Relaxed crystal structures

Ge2TeSe (R3m), relaxed in r2SCANh:
{"group": "R3m", "cell": {"a": 4.036, "c": 22.189}, "sites": [["Ge", "3a", 0, 0, 0], ["Ge", "3a", 0, 0, 0.4924], ["Te", "3a", 0, 0, 0.2658], ["Se", "3a", 0, 0, 0.7695]]}

Mo3Te2Se4 (C2/c), relaxed in r2SCAN+rVV10:
{"group": "C2/c", "cell": {"a": 10.128, "b": 5.852, "c": 13.673, "beta": 91.33}, "sites": [["Mo", "4e", 0, 0.6721, 0.25], ["Mo", "8f", 0.1639, 0.1805, 0.2507], ["Te", "8f", 0.3383, 0.3458, 0.3868], ["Se", "8f", 0.3294, 0.3432, 0.1333], ["Se", "8f", 0.003, 0.3447, 0.371]]}

Sn2TeSe (P21/m), relaxed in r2SCAN+rVV10:
{"group": "P2_1/m", "cell": {"a": 11.795, "b": 4.268, "c": 4.737, "beta": 89.39}, "sites": [["Sn", "2e", 0.129, 0.25, 0.0857], ["Sn", "2e", 0.3943, 0.75, 0.6339], ["Te", "2e", 0.1484, 0.75, 0.5142], ["Se", "2e", 0.3607, 0.25, 0.0063]]}

Sn4Te3Se (Pm), relaxed in r2SCAN+rVV10:
{"group": "Pm", "cell": {"a": 12.012, "b": 4.34, "c": 4.759, "beta": 89.57}, "sites": [["Sn", "1a", 0.126, 0, 0.086], ["Sn", "1b", 0.3819, 0.5, 0.642], ["Sn", "1b", 0.88, 0.5, 0.9049], ["Sn", "1a", 0.6062, 0, 0.416], ["Te", "1b", 0.1406, 0.5, 0.5116], ["Te", "1a", 0.8496, 0, 0.4881], ["Te", "1b", 0.6345, 0.5, 0.9972], ["Se", "1a", 0.3513, 0, 0.0098]]}

Sn4TeSe3 (Pm), relaxed in r2SCAN+rVV10:
{"group": "Pm", "cell": {"a": 11.659, "b": 4.192, "c": 4.674, "beta": 89.91}, "sites": [["Sn", "1a", 0.127, 0, 0.075], ["Sn", "1b", 0.398, 0.5, 0.6355], ["Sn", "1b", 0.88, 0.5, 0.8773], ["Sn", "1a", 0.6211, 0, 0.3835], ["Te", "1b", 0.1473, 0.5, 0.5133], ["Se", "1a", 0.8518, 0, 0.4916], ["Se", "1b", 0.6476, 0.5, 0.9971], ["Se", "1a", 0.3618, 0, 0.0158]]}

Sn2TeSe (Pmc21), relaxed in r2SCAN+rVV10:
{"group": "Pmc2_1", "cell": {"a": 4.263, "b": 4.725, "c": 11.865}, "sites": [["Sn", "2a", 0, 0.8227, 0.129], ["Sn", "2b", 0.5, 0.3894, 0.3925], ["Te", "2b", 0.5, 0.2542, 0.146], ["Se", "2a", 0, 0.7617, 0.3576]]}

Sn2TeSe (P21/c), relaxed in r2SCAN+rVV10:
{"group": "P2_1/c", "cell": {"a": 8.549, "b": 4.655, "c": 11.955, "beta": 90.28}, "sites": [["Sn", "4e", 0.1122, 0.092, 0.1221], ["Sn", "4e", 0.6389, 0.1089, 0.1168], ["Te", "4e", 0.3721, 0.5148, 0.1394], ["Se", "4e", 0.8788, 0.5033, 0.1499]]}
